Relaxed structures: F-43m BeSe(110) on F-43m SiC(110)

3 cells of BeSe(110) on 4 of SiC(110), with [1-1-2] along [1-10]; the film is strained by −2.6% and −2.6% in the plane and +1.5% along its normal. The learned potential PET-MAD placed the film on the substrate, for up to three pairs of terminations. DFT then relaxed up to 6 Å on each side of the interface, with the rest of the substrate held and the rest of the film rigid, and the same atoms of each slab alone.

The interface (30 Be, 48 C, 30 Se and 48 Si atoms), relaxed in r2SCAN+rVV10:
156
Lattice="6.1523 0 0 0 8.7007 0 0 0 50.4" pbc="T T F"
C 3.074 1.129 7.446
C 6.15 1.129 7.446
C 3.074 5.479 7.446
C 6.15 5.479 7.446
Si 1.534 1.952 7.683
Si 4.611 1.952 7.683
Si 1.534 6.303 7.683
Si 4.611 6.303 7.683
Si 3.075 0.003 8.915
Si 6.151 0.003 8.915
Si 3.075 4.353 8.915
Si 6.151 4.353 8.915
C 1.536 3.291 8.952
C 4.612 3.291 8.952
C 1.536 7.641 8.952
C 4.612 7.641 8.952
C 3.075 1.085 10.497
C 6.151 1.085 10.497
Si 1.537 2.173 10.523
Si 4.613 2.173 10.523
C 3.075 5.435 10.497
C 6.151 5.435 10.497
Si 1.537 6.523 10.523
Si 4.613 6.523 10.523
Si 3.075 0.003 12.037
Si 6.151 0.003 12.037
C 1.536 3.267 12.041
C 4.613 3.267 12.041
Si 3.075 4.353 12.037
Si 6.151 4.353 12.037
C 1.536 7.617 12.041
C 4.613 7.617 12.041
C 0 1.088 13.576
C 3.076 1.088 13.576
Si 1.538 2.175 13.576
Si 4.614 2.175 13.576
C 0 5.438 13.576
C 3.076 5.438 13.576
Si 1.538 6.526 13.576
Si 4.614 6.526 13.576
Si 0 0 15.114
Si 3.076 0 15.114
C 1.538 3.263 15.114
C 4.614 3.263 15.114
Si 0 4.35 15.114
Si 3.076 4.35 15.114
C 1.538 7.613 15.114
C 4.614 7.613 15.114
C 0 1.088 16.652
C 3.076 1.088 16.652
Si 1.538 2.175 16.652
Si 4.614 2.175 16.652
C 0 5.438 16.652
C 3.076 5.438 16.652
Si 1.538 6.526 16.652
Si 4.614 6.526 16.652
Si 0 0 18.19
Si 3.076 0 18.19
C 1.538 3.263 18.19
C 4.614 3.263 18.19
Si 0 4.35 18.19
Si 3.076 4.35 18.19
C 1.538 7.613 18.19
C 4.614 7.613 18.19
C 3.077 1.098 19.728
C 6.15 1.089 19.74
Si 1.536 2.178 19.744
Si 4.618 2.178 19.728
C 0 5.435 19.72
C 3.074 5.434 19.736
Si 1.534 6.525 19.711
Si 4.613 6.524 19.731
C 1.535 7.624 21.225
Si 3.067 0.008 21.252
Si 6.147 0.006 21.286
C 1.542 3.245 21.3
C 4.624 3.257 21.263
Si 0.009 4.342 21.258
Si 3.081 4.328 21.272
C 4.601 7.62 21.277
C 0.013 5.448 22.743
Si 1.561 6.487 22.714
C 3.089 1.126 22.84
Si 4.616 2.21 22.825
C 3.077 5.408 22.811
Si 4.635 6.492 22.803
C 6.14 1.105 22.873
Si 1.498 2.211 22.91
C 1.646 7.604 24.146
Si 3.211 8.506 24.108
C 4.527 3.379 24.297
Si 2.927 4.295 24.341
Si 0.089 8.573 24.294
Si 6.061 4.522 24.406
C 4.727 7.538 24.401
C 1.395 3.293 24.459
Be 5.112 6.221 25.689
Be 1.783 7.125 25.749
Se 4.703 2.256 25.898
Be 0.906 2.509 25.998
Se 3.075 5.564 26.324
Se 0.893 0.248 26.509
Se 5.956 6.089 27.984
Se 3.794 0.131 28.115
Be 3.741 2.292 28.09
Se 1.69 3.071 28.059
Be 1.805 5.217 28.185
Be 5.839 8.252 28.281
Be 0.734 2.394 29.946
Se 4.827 3.127 29.868
Be 4.905 5.32 29.878
Se 2.83 6.01 29.946
Se 0.787 0.228 30.017
Be 2.853 8.21 29.952
Se 3.833 0.214 31.782
Be 3.853 2.405 31.782
Se 1.783 3.115 31.782
Be 1.803 5.305 31.782
Se 5.884 6.015 31.782
Be 5.904 8.205 31.782
Se 0.757 0.214 33.632
Be 0.777 2.405 33.632
Se 4.859 3.115 33.632
Be 4.879 5.305 33.632
Se 2.808 6.015 33.632
Be 2.828 8.205 33.632
Se 3.833 0.214 35.481
Be 3.853 2.405 35.482
Se 1.783 3.115 35.481
Be 1.803 5.305 35.482
Se 5.884 6.015 35.481
Be 5.904 8.205 35.482
Se 0.757 0.214 37.331
Be 0.777 2.405 37.331
Se 4.859 3.115 37.331
Be 4.879 5.305 37.331
Se 2.808 6.015 37.331
Be 2.828 8.205 37.331
Se 3.826 0.209 39.183
Be 3.848 2.399 39.152
Se 1.775 3.109 39.183
Be 1.797 5.3 39.152
Se 5.877 6.009 39.183
Be 5.899 8.2 39.152
Se 0.76 0.213 40.997
Se 4.861 3.113 40.997
Se 2.811 6.013 40.997
Be 0.789 2.409 41.082
Be 4.89 5.309 41.082
Be 2.84 8.209 41.082
Be 3.551 2.187 42.436
Be 1.501 5.087 42.436
Be 5.602 7.987 42.436
Se 3.751 0.153 43.007
Se 1.701 3.053 43.007
Se 5.802 5.953 43.007

The strained slab of F-43m BeSe(110) alone (30 Be and 30 Se atoms), relaxed in r2SCAN+rVV10:
60
Lattice="6.1523 0 0 0 8.7007 0 0 0 30.24" pbc="T T F"
Se 0.68 0.156 6.659
Se 4.782 3.056 6.659
Se 2.731 5.956 6.659
Be 0.49 2.196 7.223
Be 4.591 5.097 7.223
Be 2.54 7.997 7.223
Be 3.863 2.407 8.584
Be 1.812 5.307 8.584
Be 5.914 8.207 8.584
Se 3.836 0.212 8.674
Se 1.785 3.113 8.674
Se 5.887 6.013 8.674
Se 0.749 0.205 10.487
Be 0.773 2.397 10.521
Se 4.851 3.105 10.487
Be 4.875 5.298 10.521
Se 2.8 6.005 10.487
Be 2.824 8.198 10.521
Se 3.836 0.212 12.345
Be 3.855 2.403 12.346
Se 1.785 3.113 12.345
Be 1.805 5.303 12.346
Se 5.886 6.013 12.345
Be 5.906 8.203 12.346
Se 0.759 0.212 14.195
Be 0.779 2.403 14.195
Se 4.861 3.113 14.195
Be 4.881 5.303 14.195
Se 2.81 6.013 14.195
Be 2.83 8.203 14.195
Se 3.836 0.212 16.044
Be 3.855 2.403 16.045
Se 1.785 3.113 16.044
Be 1.805 5.303 16.045
Se 5.886 6.013 16.044
Be 5.906 8.203 16.045
Se 0.759 0.212 17.894
Be 0.779 2.403 17.895
Se 4.861 3.113 17.894
Be 4.881 5.303 17.895
Se 2.81 6.013 17.894
Be 2.83 8.203 17.895
Se 3.828 0.207 19.746
Be 3.85 2.397 19.715
Se 1.778 3.107 19.746
Be 1.8 5.298 19.715
Se 5.879 6.007 19.746
Be 5.901 8.198 19.715
Se 0.762 0.211 21.56
Be 0.791 2.406 21.645
Se 4.863 3.111 21.56
Be 4.893 5.307 21.645
Se 2.813 6.011 21.56
Be 2.842 8.207 21.645
Be 3.554 2.185 22.999
Be 1.503 5.085 22.999
Be 5.604 7.985 22.999
Se 3.753 0.151 23.57
Se 1.703 3.051 23.57
Se 5.804 5.951 23.57
